Relaxed point defects in Cu2Ga2SeS3 (C2)

Each is one defect in a periodic cell, named by the atoms that it adds and removes. Nearby atoms may have rearranged, and its site needn't be the most stable one. Unless it was free, the lattice is the bulk crystal's, which may come from another functional.

One S vacancy (Cu12Ga12S17Se6, charge +2), relaxed in r2SCAN:
47
Lattice="3.5453 -8.0707 4.8211 3.5453 8.0707 4.8211 -4.8385 0 9.6462" pbc="T T T"
S 1.24 -1.466 3.572
S 1.251 3.991 3.621
Cu -0.332 -0.394 4.63
Se 3.438 -4.073 4.86
Cu 1.552 -2.61 5.514
Cu 1.685 2.684 5.452
S -0.023 1.289 6.036
Ga 4.136 -0.078 6.641
Ga 4.143 5.236 6.655
S 2.338 -1.378 7.226
S 2.337 3.951 7.226
Ga 0.539 -0.077 7.812
Ga 0.531 5.237 7.802
Ga -0.074 -5.146 7.987
S -1.212 -1.442 8.415
S 4.699 1.287 8.418
S -1.267 3.941 8.423
Cu 3.116 -2.614 8.94
Cu -2.882 -0.017 8.928
Cu 2.994 2.686 9
Se 1.226 -4.072 9.595
Se 1.071 6.754 9.586
Se 1.102 1.347 9.655
Cu 5.006 -0.393 9.824
Cu -0.712 -2.739 10.248
Cu -0.83 2.72 10.321
S -2.408 1.156 10.815
S 3.423 3.988 10.832
S 3.432 -1.47 10.881
Ga 1.653 -0.131 11.436
Ga 1.659 5.37 11.432
Ga 1.708 -5.51 11.484
S -0.081 -6.806 12.051
S -0.082 -1.48 12.053
S -0.08 4.005 12.052
Ga -1.872 -5.51 12.615
Ga -1.818 -0.128 12.664
Ga -1.821 5.372 12.671
S 2.25 1.151 13.282
Cu 0.676 2.718 13.781
Cu 0.549 -2.746 13.86
Se -1.26 1.348 14.446
Se -1.234 6.754 14.518
Cu 2.724 -0.017 15.175
S 1.051 -1.441 15.686
S 1.105 3.942 15.677
Ga -0.082 -5.137 16.106

One S vacancy (Cu12Ga12S17Se6, charge -2), loosely relaxed in r2SCAN:
47
Lattice="3.5453 -8.0707 4.8211 3.5453 8.0707 4.8211 -4.8385 0 9.6462" pbc="T T T"
Ga 0.417 2.028 2.339
S 1.223 -1.415 3.611
S 1.204 4.027 3.624
Cu -0.329 0.298 3.914
Se 3.465 6.846 4.915
Se 3.547 -4.279 5.058
Cu 1.709 -2.736 5.438
Cu 1.65 2.741 5.447
S -0.048 1.291 6.024
Ga 4.132 -0.072 6.657
Ga 4.14 5.324 6.663
S 2.335 -1.399 7.223
S 2.338 3.992 7.228
Ga 0.541 -0.071 7.796
Ga 0.535 5.324 7.793
S -1.24 -1.399 8.416
S 4.723 1.286 8.43
S -1.237 3.972 8.401
Cu 2.95 -2.743 9.004
Cu -2.926 0.039 9.037
Cu 3.027 2.739 9.007
Se 1.112 -4.284 9.398
Se 1.221 6.845 9.539
Se 1.139 1.316 9.665
Cu -0.678 -2.802 10.166
Cu -0.736 2.763 10.304
Cu 5.001 0.275 10.527
S 3.444 -1.428 10.84
S 3.477 4.015 10.836
S -2.35 1.26 10.881
Ga 1.693 -5.423 11.391
Ga 1.761 5.355 11.411
Ga 1.643 -0.151 11.537
S -0.08 -6.77 12.053
S -0.082 -1.579 12.051
Ga 4.274 2.003 12.118
S -0.079 4.097 12.052
Ga -1.806 -0.149 12.563
Ga -1.857 -5.426 12.711
Ga -1.918 5.363 12.692
S 2.193 1.252 13.223
Cu 0.578 2.755 13.798
Cu 0.513 -2.804 13.938
Se -1.305 1.316 14.435
Cu 2.777 0.031 15.07
S 1.077 -1.398 15.685
S 1.074 3.97 15.702

One S vacancy (Cu12Ga12S17Se6, charge +1, atomic moments summing to 0.7 μB), relaxed in r2SCAN:
47
Lattice="3.5453 -8.0707 4.8211 3.5453 8.0707 4.8211 -4.8385 0 9.6462" pbc="T T T"
S 1.229 -1.454 3.57
S 1.224 3.984 3.619
Cu -0.341 -0.391 4.641
Se 3.359 -4.115 4.901
Cu 1.681 2.68 5.431
Cu 1.535 -2.585 5.512
S -0.019 1.283 6.052
Ga 4.138 -0.07 6.623
Ga 4.136 5.24 6.668
S 2.339 -1.364 7.226
S 2.337 3.939 7.225
Ga 0.539 -0.07 7.832
Ga 0.539 5.242 7.787
Ga -0.437 -4.897 8.144
S -1.198 -1.454 8.41
S 4.695 1.283 8.403
S -1.252 3.939 8.407
Cu 3.142 -2.59 8.937
Cu -2.871 -0.031 8.904
Cu 2.999 2.684 9.024
Se 1.311 -4.115 9.554
Se 1.064 6.751 9.589
Se 1.099 1.344 9.684
Cu 5.018 -0.391 9.812
Cu -0.661 -2.819 10.202
Cu -0.874 2.707 10.341
S -2.438 1.085 10.819
S 3.455 3.988 10.833
S 3.445 -1.457 10.88
Ga 1.697 5.349 11.407
Ga 1.708 -5.492 11.46
Ga 1.643 -0.155 11.471
S -0.079 -6.793 12.051
S -0.083 -1.535 12.05
S -0.083 4.015 12.051
Ga -1.87 -5.496 12.64
Ga -1.807 -0.152 12.631
Ga -1.86 5.35 12.696
S 2.27 1.079 13.282
Cu 0.708 2.705 13.763
Cu 0.498 -2.818 13.903
Se -1.262 1.343 14.419
Se -1.224 6.75 14.514
Cu 2.715 -0.03 15.199
S 1.039 -1.453 15.692
S 1.088 3.936 15.694
Ga 0.267 -4.896 15.955

One S vacancy (Cu12Ga12S17Se6, charge -1, atomic moments summing to 0.8 μB), loosely relaxed in r2SCAN:
47
Lattice="3.5453 -8.0707 4.8211 3.5453 8.0707 4.8211 -4.8385 0 9.6462" pbc="T T T"
S 1.134 -1.349 3.599
Cu -0.655 0.413 3.573
S 1.162 3.941 3.584
Se 3.551 1.307 4.837
Se 3.472 6.785 4.9
Se 3.548 -4.21 4.995
Cu 1.663 -2.697 5.42
Cu 1.634 2.715 5.446
S -0.096 1.261 5.917
Ga 4.153 -0.083 6.725
Ga 4.132 5.304 6.68
Ga 3.962 -5.94 6.879
S 2.337 -1.409 7.228
S 2.338 3.955 7.229
Ga 0.718 -5.948 7.579
Ga 0.522 -0.08 7.728
Ga 0.544 5.305 7.776
S -1.241 -1.415 8.407
S -1.232 3.966 8.393
S 4.772 1.255 8.537
Cu 3.013 -2.701 9.029
Cu -2.939 0 9.027
Cu 3.046 2.713 9.009
Se 1.122 -4.216 9.46
Se 1.126 1.306 9.618
Se 1.212 6.788 9.554
Cu -0.714 -2.767 10.198
Cu -0.737 2.733 10.289
S 3.535 -1.356 10.855
Cu 5.313 0.398 10.864
S -2.366 1.244 10.863
S 3.519 3.938 10.872
Ga 1.701 -5.45 11.408
Ga 1.779 5.3 11.433
Ga 1.666 -0.14 11.495
S -0.081 -6.785 12.05
S -0.084 -1.542 12.05
S -0.079 4.049 12.049
Ga -1.832 -0.139 12.607
Ga -1.864 -5.454 12.695
Ga -1.936 5.301 12.671
S 2.203 1.243 13.239
Cu 0.577 2.736 13.813
Cu 0.551 -2.765 13.903
Cu 2.782 -0.004 15.076
S 1.079 -1.417 15.696
S 1.071 3.964 15.713

One Se vacancy (Cu12Ga12S18Se5, charge +2), relaxed in r2SCAN:
47
Lattice="3.5453 -8.0707 4.8211 3.5453 8.0707 4.8211 -4.8385 0 9.6462" pbc="T T T"
Ga 0.731 2.22 2.431
S 1.19 -1.426 3.569
Cu -0.499 0.057 4.108
Cu 1.638 2.682 5.414
Cu 1.302 -2.437 5.527
S -0.053 1.265 6.025
Ga 4.06 -0.158 6.653
Ga 4.076 5.254 6.669
S 2.271 -6.801 7.131
S 2.303 -1.466 7.245
S 2.308 3.937 7.223
Ga 0.508 -5.458 7.804
Ga 0.523 -0.099 7.803
Ga 0.539 5.292 7.81
S -1.253 -1.414 8.416
S 4.697 1.262 8.381
S 4.699 -4.032 8.452
S -1.238 3.942 8.454
Cu 3.006 2.678 8.975
Cu 2.982 -2.663 9.052
Cu -2.941 -0.049 9.089
Se 1.125 -4.065 9.637
Se 1.121 1.316 9.639
Se 1.126 6.739 9.64
Cu -0.728 -2.664 10.227
Cu 5.2 -0.045 10.19
Cu -0.76 2.682 10.302
S -2.449 -4.031 10.828
S 3.489 3.938 10.823
S 3.507 -1.409 10.862
S -2.451 1.264 10.897
Ga 1.742 -5.455 11.473
Ga 1.727 -0.098 11.473
Ga 1.713 5.289 11.468
S -0.053 -1.464 12.032
S -0.017 -6.8 12.15
S -0.057 3.937 12.055
Ga -1.811 -0.156 12.623
Ga -1.827 5.252 12.608
S 2.302 1.264 13.253
Cu 0.942 -2.438 13.752
Cu 0.612 2.683 13.866
Se -1.296 1.295 14.462
Se -1.293 6.672 14.46
Cu 2.755 0.062 15.172
S 1.065 -1.423 15.708
Ga 1.518 2.214 16.843

One Se vacancy (Cu12Ga12S18Se5, charge -2), loosely relaxed in r2SCAN:
47
Lattice="3.5453 -8.0707 4.8211 3.5453 8.0707 4.8211 -4.8385 0 9.6462" pbc="T T T"
S 1.232 -1.516 3.63
S 1.269 3.986 3.726
Cu -0.451 0.037 4.086
Se 3.544 6.776 4.818
Cu 2.259 -3.305 5.03
Cu 1.663 2.652 5.531
S 0.105 -4.11 5.992
S -0.079 1.251 6.048
Ga 4.206 -4.936 6.362
Ga 4.108 5.295 6.617
Ga 4.146 -0.125 6.698
S 2.472 -6.672 7.142
S 2.347 -1.533 7.103
S 2.283 3.987 7.29
Ga 0.619 -5.532 7.758
Ga 0.59 -0.177 7.753
Ga 0.445 5.286 7.839
S -1.231 -1.423 8.413
S 4.716 1.272 8.392
Cu 3.051 -2.68 8.963
Cu -2.895 0.075 8.979
Cu 3.014 2.661 9.019
Se 1.125 -4.086 9.639
Se 1.123 1.245 9.638
Se 1.128 6.758 9.639
Cu -0.797 -2.685 10.315
Cu 5.145 0.072 10.3
Cu -0.765 2.659 10.254
S 3.473 -1.418 10.866
S -2.482 1.292 10.88
Ga 1.807 5.281 11.436
Ga 1.633 -5.53 11.519
Ga 1.651 -0.174 11.526
S -0.033 3.984 11.982
S -0.217 -6.675 12.133
S -0.112 -1.521 12.17
Ga -1.907 -0.105 12.579
Ga -1.853 5.295 12.664
Ga -1.977 -4.959 12.918
S 2.334 1.248 13.23
S 2.147 -4.105 13.283
Cu 0.595 2.654 13.743
Cu 0.025 -3.284 14.264
Se -1.291 1.286 14.464
Cu 2.714 0.036 15.193
S 0.983 3.984 15.551
S 1.029 -1.514 15.653

One Se vacancy (Cu12Ga12S18Se5, charge +1, atomic moments summing to 0.7 μB), relaxed in r2SCAN:
47
Lattice="3.5453 -8.0707 4.8211 3.5453 8.0707 4.8211 -4.8385 0 9.6462" pbc="T T T"
Ga 0.818 1.981 2.788
S 1.193 -1.423 3.547
Cu -0.462 0.113 4.072
Cu 1.627 2.691 5.31
Cu 1.281 -2.438 5.498
S -0.053 1.282 6.043
Ga 4.079 5.26 6.644
Ga 4.028 -0.174 6.692
S 2.232 -6.778 7.079
S 2.266 -1.484 7.235
S 2.294 3.945 7.174
Ga 0.525 -5.467 7.775
Ga 0.51 -0.095 7.805
Ga 0.55 5.308 7.813
S 4.681 -3.97 8.381
S -1.255 -1.412 8.42
S 4.656 1.272 8.353
S -1.208 3.95 8.468
Cu 2.985 2.699 8.944
Cu 2.96 -2.653 9.054
Cu -2.919 -0.028 9.139
Se 1.126 -4.083 9.638
Se 1.122 1.318 9.64
Se 1.126 6.779 9.641
Cu 5.171 -0.03 10.139
Cu -0.706 -2.654 10.225
Cu -0.738 2.702 10.331
S 3.46 3.948 10.807
S -2.428 -3.973 10.893
S 3.505 -1.41 10.859
S -2.41 1.278 10.925
Ga 1.726 -5.465 11.501
Ga 1.739 -0.096 11.474
Ga 1.702 5.306 11.467
S -0.018 -1.482 12.043
S -0.043 3.944 12.102
S 0.018 -6.773 12.2
Ga -1.78 -0.169 12.585
Ga -1.827 5.26 12.631
S 2.306 1.28 13.236
Cu 0.966 -2.44 13.779
Cu 0.626 2.69 13.965
Se -1.293 1.258 14.463
Se -1.294 6.707 14.461
Cu 2.717 0.114 15.209
S 1.061 -1.42 15.729
Ga 1.43 1.981 16.494

One Se vacancy (Cu12Ga12S18Se5, charge -1, atomic moments summing to 0.8 μB), loosely relaxed in r2SCAN:
47
Lattice="3.5453 -8.0707 4.8211 3.5453 8.0707 4.8211 -4.8385 0 9.6462" pbc="T T T"
S 1.252 -1.542 3.656
S 1.243 3.983 3.654
Cu -0.441 0.001 4.114
Se 3.543 6.756 4.817
Cu 2.315 -3.306 5.112
Cu 1.639 2.681 5.491
S 0.124 -4.111 5.995
S -0.074 1.252 6.045
Ga 4.105 -5.026 6.389
Ga 4.096 5.292 6.638
Ga 4.174 -0.083 6.687
S 2.385 -1.495 7.125
S 2.461 -6.704 7.167
S 2.266 3.98 7.272
Ga 0.606 -5.532 7.771
Ga 0.598 -0.163 7.759
Ga 0.432 5.287 7.839
S -1.223 -1.418 8.412
S 4.755 1.313 8.419
Cu 3.054 -2.676 8.98
Cu -2.903 0.059 8.977
Cu 3.018 2.681 9.014
Se 1.125 -4.079 9.637
Se 1.123 1.263 9.638
Se 1.125 6.749 9.638
Cu -0.797 -2.681 10.299
Cu 5.152 0.059 10.303
Cu -0.769 2.677 10.264
S 3.467 -1.414 10.868
S -2.518 1.324 10.856
Ga 1.817 5.286 11.436
Ga 1.646 -5.529 11.504
Ga 1.646 -0.16 11.521
S -0.017 3.98 12.003
S -0.206 -6.701 12.113
S -0.142 -1.49 12.153
Ga -1.931 -0.075 12.587
Ga -1.846 5.293 12.639
Ga -1.876 -5.036 12.883
S 2.329 1.247 13.235
S 2.125 -4.108 13.284
Cu 0.62 2.683 13.78
Cu -0.036 -3.289 14.174
Se -1.291 1.324 14.461
Cu 2.706 0.007 15.173
S 1.006 -1.538 15.621
S 1.007 3.984 15.619

One Ga vacancy (Cu12Ga11S18Se6, charge -3), loosely relaxed in r2SCAN:
47
Lattice="3.5453 -8.0707 4.8211 3.5453 8.0707 4.8211 -4.8385 0 9.6462" pbc="T T T"
S 1.15 3.94 3.539
S 1.194 -1.416 3.611
Cu -0.525 0.065 4.112
Se 3.503 1.294 4.804
Se 3.594 -4.221 4.967
Cu 1.752 -2.771 5.396
Cu 1.624 2.777 5.407
S -0.048 1.281 6.029
Ga 4.147 -0.099 6.638
Ga 4.137 5.328 6.662
S 2.344 -6.76 7.196
S 2.341 -1.428 7.215
S 2.35 3.972 7.236
Ga 0.596 -5.598 7.781
Ga 0.56 -0.099 7.777
Ga 0.531 5.271 7.798
S -1.224 -1.423 8.406
S 4.742 1.261 8.4
S -1.238 3.951 8.438
Cu 3.079 -2.703 8.991
Cu -2.871 0.051 9.03
Cu 3.065 2.703 9.011
Se 1.109 -4.077 9.627
Se 1.156 1.31 9.64
Se 1.143 6.692 9.642
Cu -0.77 -2.685 10.285
Cu 5.172 0.025 10.321
Cu -0.798 2.647 10.308
S 3.47 -1.435 10.864
S -2.494 1.284 10.867
S 3.504 3.957 10.885
Ga 1.705 -5.474 11.482
Ga 1.694 -0.123 11.508
Ga 1.709 5.247 11.488
S -0.085 -6.786 12.045
S -0.071 -1.456 12.086
S -0.106 3.981 12.054
Ga -1.892 -0.06 12.491
Ga -1.843 -5.374 12.718
Ga -1.99 5.239 12.701
S 2.246 1.274 13.256
Cu 0.543 2.703 13.834
Cu 0.493 -2.772 13.88
Se -1.272 6.734 14.459
Cu 2.778 0.003 15.099
S 1.086 -1.429 15.69
S 1.056 3.969 15.679

One Ga vacancy (Cu12Ga11S18Se6, charge -2, atomic moments summing to 0.8 μB), loosely relaxed in r2SCAN:
47
Lattice="3.5453 -8.0707 4.8211 3.5453 8.0707 4.8211 -4.8385 0 9.6462" pbc="T T T"
S 1.151 3.929 3.525
S 1.2 -1.409 3.599
Cu -0.527 0.059 4.114
Se 3.509 1.313 4.804
Se 3.584 -4.217 4.99
Cu 1.76 -2.749 5.395
Cu 1.622 2.778 5.399
S -0.043 1.277 6.038
Ga 4.143 -0.089 6.637
Ga 4.136 5.311 6.661
S 2.353 -6.774 7.185
S 2.35 -1.431 7.226
S 2.335 3.973 7.236
Ga 0.604 -5.574 7.767
Ga 0.557 -0.111 7.786
Ga 0.524 5.281 7.798
S -1.226 -1.432 8.417
S 4.73 1.263 8.411
S -1.256 3.956 8.44
Cu 3.087 -2.724 9.005
Cu -2.883 0.029 9.037
Cu 3.047 2.701 9.01
Se 1.115 -4.083 9.629
Se 1.148 1.31 9.639
Se 1.139 6.707 9.64
Cu -0.765 -2.696 10.29
Cu 5.172 0.02 10.326
Cu -0.781 2.647 10.296
S -2.476 1.283 10.844
S 3.47 -1.426 10.856
S 3.509 3.968 10.87
Ga 1.699 -5.488 11.485
Ga 1.698 -0.105 11.513
Ga 1.71 5.254 11.488
S -0.103 3.979 12.047
S -0.094 -6.793 12.058
S -0.068 -1.447 12.08
Ga -1.885 -0.043 12.499
Ga -1.851 -5.385 12.723
Ga -1.987 5.235 12.692
S 2.271 1.283 13.259
Cu 0.559 2.705 13.826
Cu 0.478 -2.765 13.877
Se -1.278 6.721 14.461
Cu 2.773 0.001 15.102
S 1.077 -1.429 15.688
S 1.062 3.959 15.688

One interstitial S atom (Cu12Ga12S19Se6, charge -2), loosely relaxed in r2SCAN:
49
Lattice="3.5453 -8.0707 4.8211 3.5453 8.0707 4.8211 -4.8385 0 9.6462" pbc="T T T"
S 1.215 -1.264 3.554
S 1.921 2.64 3.563
Cu -0.486 0.138 4.139
Se 3.497 6.651 4.791
Se 3.8 1.019 5.175
Cu 1.596 -2.598 5.371
Cu 1.861 2.39 5.795
S -0.164 1.348 6.064
Ga 4.208 -5.483 6.541
Ga 4.15 5.383 6.682
Ga 4.344 -0.635 6.86
S 2.339 -6.731 7.18
S 1.95 -1.289 7.19
S 2.351 4.023 7.239
Ga 0.557 -5.419 7.704
S 4.325 -2.781 7.771
Ga 0.256 -0.051 7.82
Ga 0.526 5.321 7.775
S -1.399 -1.512 8.398
S 4.74 1.164 8.434
Cu -3.089 -0.086 8.779
Cu 3.038 2.606 8.915
Cu 2.593 -2.399 9.116
Se 0.977 -4.007 9.62
Se 1.078 1.35 9.596
Se 1.262 6.699 9.591
Cu -0.82 2.714 10.197
Cu 5.182 -0.006 10.324
Cu -0.87 -2.573 10.366
S -2.497 1.194 10.48
S 3.504 3.95 10.738
S 3.417 -1.325 10.914
Ga 1.702 5.203 11.42
Ga 1.649 -5.373 11.455
Ga 1.61 -0.039 11.492
S -0.12 -6.725 11.956
S -0.041 3.85 12.04
S -0.219 -1.23 12.065
Ga -1.831 5.201 12.531
Ga -1.954 -5.491 12.619
Ga -2.022 0.408 12.662
S 2.265 -4.025 13.207
S 2.331 1.361 13.174
Cu 0.579 -2.536 13.763
Cu 0.566 2.619 13.911
Se -1.318 -4.007 14.403
Cu 2.996 0.134 14.922
S 1.5 -1.398 15.514
S 1.021 3.99 15.698

One interstitial S atom (Cu12Ga12S19Se6, charge -1, atomic moments summing to 0.9 μB), loosely relaxed in r2SCAN:
49
Lattice="3.5453 -8.0707 4.8211 3.5453 8.0707 4.8211 -4.8385 0 9.6462" pbc="T T T"
S 1.216 -1.267 3.561
S 1.929 2.664 3.556
Cu -0.484 0.13 4.129
Se 3.507 6.671 4.812
Cu 1.598 -2.602 5.376
Cu 1.859 2.398 5.778
S -0.16 1.334 6.063
Ga 4.191 -5.489 6.539
Ga 4.16 5.376 6.688
Ga 4.334 -0.607 6.859
S 2.326 -6.733 7.181
S 1.957 -1.296 7.188
S 2.348 4.025 7.238
Ga 0.543 -5.421 7.701
S 4.331 -2.755 7.774
Ga 0.256 -0.052 7.831
Ga 0.517 5.315 7.78
S -1.394 -1.519 8.393
S 4.733 1.166 8.436
Cu -3.076 -0.086 8.787
Cu 3.03 2.61 8.906
Cu 2.601 -2.407 9.105
Se 0.986 -4.017 9.62
Se 1.075 1.351 9.6
Se 1.254 6.705 9.585
Cu -0.821 2.71 10.203
Cu 5.178 -0.006 10.326
Cu -0.853 -2.584 10.357
S -2.502 1.199 10.489
S 3.501 3.945 10.733
S 3.42 -1.333 10.91
Ga 1.706 5.206 11.412
Ga 1.652 -5.384 11.463
Ga 1.604 -0.043 11.49
S -0.12 -6.733 11.962
S -0.043 3.863 12.034
S -0.218 -1.242 12.065
Ga -1.952 -5.493 12.623
Ga -2.015 0.391 12.647
Ga -1.804 5.236 12.557
S 2.259 -4.034 13.211
S 2.319 1.353 13.176
Cu 0.573 -2.551 13.764
Cu 0.569 2.635 13.901
Se -1.32 -4.004 14.408
Se -1.042 1.039 14.802
Cu 2.994 0.125 14.927
S 1.484 -1.405 15.51
S 1.031 3.989 15.702

One interstitial Se atom (Cu12Ga12S18Se7, charge -2), loosely relaxed in r2SCAN:
49
Lattice="3.5453 -8.0707 4.8211 3.5453 8.0707 4.8211 -4.8385 0 9.6462" pbc="T T T"
S 1.166 -1.472 3.982
Cu -0.484 0.067 4.252
Se 3.566 1.375 4.881
Cu 1.682 2.846 5.507
Cu 1.754 -2.733 5.694
S 0.108 -4.208 6.052
S -0.019 1.378 6.069
Ga 4.291 5.763 6.609
Ga 4.203 -0.092 6.667
Ga 3.942 -5.392 6.779
S 2.3 -6.897 7.215
S 2.473 4.159 7.204
S 2.371 -1.328 7.331
Ga 0.589 0.014 7.807
Ga 0.654 5.369 7.772
Ga 0.542 -5.557 7.858
S -1.157 4.092 8.35
S -1.129 -1.35 8.368
S 4.779 1.319 8.403
S 4.28 -4.045 8.614
Cu -3.194 -0.353 8.593
Cu 3.115 2.82 8.904
Cu 2.778 -2.521 9.201
Se 1.289 1.363 9.645
Se 0.981 -4.052 9.684
Se 1.177 6.745 9.676
Cu -0.224 3.065 10.102
Cu 5.253 -0.059 10.157
Cu -0.811 -2.531 10.318
S -3.157 -0.211 10.841
S -2.498 -3.967 10.89
S 3.483 -1.293 10.923
Se -2.122 2.492 11.422
Ga 2.004 5.328 11.44
Ga 1.725 -5.417 11.504
Ga 1.696 -0.034 11.58
S -0.094 -6.718 12.051
S -0.081 -1.338 12.098
S 0.304 4.091 12.073
Ga -2.096 4.76 12.393
Ga -1.898 -5.367 12.597
Ga -1.982 -0.099 12.733
S 2.295 1.261 13.366
Cu 0.628 -2.669 13.772
Cu 0.653 2.777 13.895
Se -1.572 6.379 14.087
Se -1.283 -4.027 14.459
Cu 2.772 -0.074 15.206
S 1.05 -1.498 15.656

One interstitial Se atom (Cu12Ga12S18Se7, charge -1, atomic moments summing to 0.8 μB), loosely relaxed in r2SCAN:
49
Lattice="3.5453 -8.0707 4.8211 3.5453 8.0707 4.8211 -4.8385 0 9.6462" pbc="T T T"
S 1.169 -1.454 3.935
Cu -0.49 0.07 4.24
Se 3.29 6.434 4.507
Se 3.575 1.346 4.897
Cu 1.7 2.813 5.507
Cu 1.725 -2.718 5.661
S 0.066 -4.181 6.056
S -0.011 1.362 6.067
Ga 4.206 -0.105 6.691
Ga 4.236 5.683 6.651
Ga 3.939 -5.337 6.768
S 2.303 -6.845 7.234
S 2.449 4.133 7.222
S 2.371 -1.348 7.32
Ga 0.594 -0.004 7.805
Ga 0.634 5.369 7.771
Ga 0.527 -5.529 7.859
S -1.129 -1.374 8.378
S 4.778 1.319 8.415
S 4.39 -4.019 8.609
Cu -3.155 -0.332 8.604
Cu 3.114 2.806 8.925
Cu 2.837 -2.543 9.18
Se 1.274 1.366 9.637
Se 1.036 -4.049 9.679
Se 1.168 6.748 9.665
Cu -0.294 3.045 10.095
Cu 5.243 -0.016 10.205
Cu -0.775 -2.574 10.303
S -3.208 -0.098 10.801
S -2.489 -3.961 10.892
S 3.486 -1.29 10.918
Se -2.126 2.333 11.396
Ga 1.951 5.343 11.437
Ga 1.735 -5.434 11.499
Ga 1.698 -0.022 11.57
S -0.095 -6.719 12.036
S -0.082 -1.339 12.07
S 0.244 4.052 12.079
Ga -2.009 4.792 12.413
Ga -1.897 -5.376 12.602
Ga -1.952 -0.108 12.709
S 2.362 -3.975 13.167
S 2.29 1.274 13.36
Cu 0.622 -2.632 13.775
Cu 0.628 2.766 13.92
Se -1.283 -4.003 14.452
Cu 2.767 -0.069 15.187
S 1.074 -1.506 15.682

One interstitial Ga atom (Cu12Ga13S18Se6, charge +3), relaxed in r2SCAN:
49
Lattice="3.5453 -8.0707 4.8211 3.5453 8.0707 4.8211 -4.8385 0 9.6462" pbc="T T T"
S 1.173 -1.454 3.622
S 1.067 3.903 3.645
Cu -0.356 0.117 4.136
Se 3.507 1.342 4.77
Se 3.548 6.748 4.912
Cu 1.664 -2.704 5.462
Cu 1.594 2.648 5.458
S -0.08 1.221 6.06
Ga 4.12 -5.515 6.643
Ga 3.942 0.038 6.694
Ga 4.155 5.251 6.682
S 2.329 -6.833 7.223
S 2.288 -1.416 7.224
S 2.381 3.887 7.198
Ga 0.632 5.243 7.528
Ga 0.55 -5.522 7.805
Ga 0.521 -0.098 7.858
S -1.203 3.937 8.266
S 4.71 1.279 8.434
S -1.247 -1.403 8.509
Cu 2.969 -2.685 8.972
Cu -2.942 0.017 9.032
Cu 3.018 2.681 9.018
Se 1.093 -4.074 9.628
Se 1.154 6.604 9.612
Se 1.12 1.343 9.67
Ga -0.779 5.276 10.205
Cu -0.761 -2.696 10.319
Cu 5.171 0.027 10.271
Cu -0.767 2.74 10.272
S 3.473 -1.388 10.772
S -2.455 1.279 10.857
S 3.543 3.913 10.853
Ga 1.598 -5.641 11.327
Ga 1.684 -0.112 11.489
Ga 1.92 5.264 11.613
S -0.14 -6.87 12.068
S -0.082 -1.441 12.081
S -0.112 4.046 12.113
Ga -1.903 -5.481 12.598
Ga -1.893 -0.134 12.606
Ga -2.056 5.29 12.897
S 2.306 1.23 13.25
Cu 0.607 -2.729 13.857
Cu 0.644 2.601 13.904
Se -1.297 -4.091 14.459
Cu 2.725 -0.04 15.107
S 1.083 3.958 15.657
S 0.981 -1.45 15.806

One interstitial Ga atom (Cu12Ga13S18Se6, charge +1), relaxed in r2SCAN:
49
Lattice="3.5453 -8.0707 4.8211 3.5453 8.0707 4.8211 -4.8385 0 9.6462" pbc="T T T"
S 1.131 -1.494 3.589
S 1.118 3.949 3.64
Cu -0.562 -0.081 4.158
Se 3.41 -4.11 4.837
Se 3.508 1.304 4.795
Cu 1.62 2.664 5.438
Cu 1.587 -2.639 5.485
S -0.043 1.204 5.968
Ga 4.15 5.24 6.605
Ga 4.083 -5.516 6.728
Ga 4.053 -0.023 6.705
S 2.314 -6.86 7.223
S 2.309 -1.4 7.238
S 2.358 3.937 7.17
Ga 0.523 -5.517 7.73
Ga 0.629 5.322 7.688
Ga 0.5 -0.097 7.784
S -1.244 -1.42 8.415
S 4.708 1.314 8.433
Cu 2.989 -2.687 8.993
Cu -2.959 -0.04 8.981
Cu 3.017 2.734 8.967
Se 1.096 -4.093 9.546
Se 1.156 1.313 9.626
Se 1.078 6.648 9.632
Cu -0.764 -2.724 10.224
Cu 5.224 0.015 10.225
Ga -2.086 3.934 10.222
S 3.535 -1.395 10.777
S 3.489 3.944 10.818
S -2.539 1.135 10.896
Cu -0.54 2.2 10.968
Ga 1.707 -5.565 11.314
Ga 1.746 -0.141 11.458
Ga 1.766 5.272 11.476
S -0.116 -1.419 11.967
S -0.064 -6.81 12.053
S 0.055 3.973 12.231
Ga -1.878 -5.509 12.575
Ga -1.925 5.232 12.596
Ga -1.926 -0.197 12.67
S 2.338 -4.032 12.871
S 2.325 1.212 13.219
Cu 0.652 2.565 13.899
Cu 0.135 -2.354 13.955
Se -1.306 6.669 14.426
Cu 2.783 0.026 15.1
S 1.028 -1.278 15.727
S 1.111 3.937 15.665

One interstitial Ga atom (Cu12Ga13S18Se6, charge +2, atomic moments summing to 0.8 μB), loosely relaxed in r2SCAN:
49
Lattice="3.5453 -8.0707 4.8211 3.5453 8.0707 4.8211 -4.8385 0 9.6462" pbc="T T T"
S 1.138 -1.503 3.613
S 1.144 3.954 3.614
Cu -0.538 -0.063 4.18
Se 3.503 -4.093 4.819
Se 3.493 1.305 4.803
Se 3.531 6.719 4.836
Cu 1.604 2.69 5.439
Cu 1.622 -2.669 5.496
S -0.057 1.236 5.993
Ga 4.139 5.238 6.629
Ga 4.039 -5.527 6.736
Ga 4.07 -0.063 6.678
S 2.293 -6.861 7.242
S 2.312 -1.405 7.246
S 2.338 3.94 7.185
Ga 0.636 5.349 7.709
Ga 0.507 -5.512 7.752
Ga 0.498 -0.092 7.789
S -1.244 -1.43 8.41
S 4.704 1.294 8.412
Cu 2.997 -2.705 8.986
Cu -2.949 -0.041 8.972
Cu 3.012 2.718 8.965
Se 1.095 -4.08 9.558
Se 1.136 1.328 9.636
Se 1.087 6.68 9.632
Cu -0.784 -2.727 10.233
Cu 5.183 0.038 10.238
Ga -2.053 3.811 10.231
S 3.522 -1.405 10.777
S 3.509 3.931 10.81
S -2.567 1.127 10.895
Cu -0.558 2.17 11.046
Ga 1.671 -5.564 11.324
Ga 1.796 5.295 11.443
Ga 1.749 -0.134 11.452
S -0.124 -1.399 11.957
S -0.086 -6.818 12.053
S -0.007 4.04 12.177
Ga -1.896 -5.51 12.564
Ga -1.926 -0.205 12.693
Ga -1.934 5.323 12.675
S 2.264 -3.957 12.891
S 2.295 1.227 13.22
Cu 0.464 -2.503 13.791
Cu 0.589 2.599 13.829
Cu 2.771 0.02 15.095
S 1.079 3.931 15.638
S 1.053 -1.355 15.694
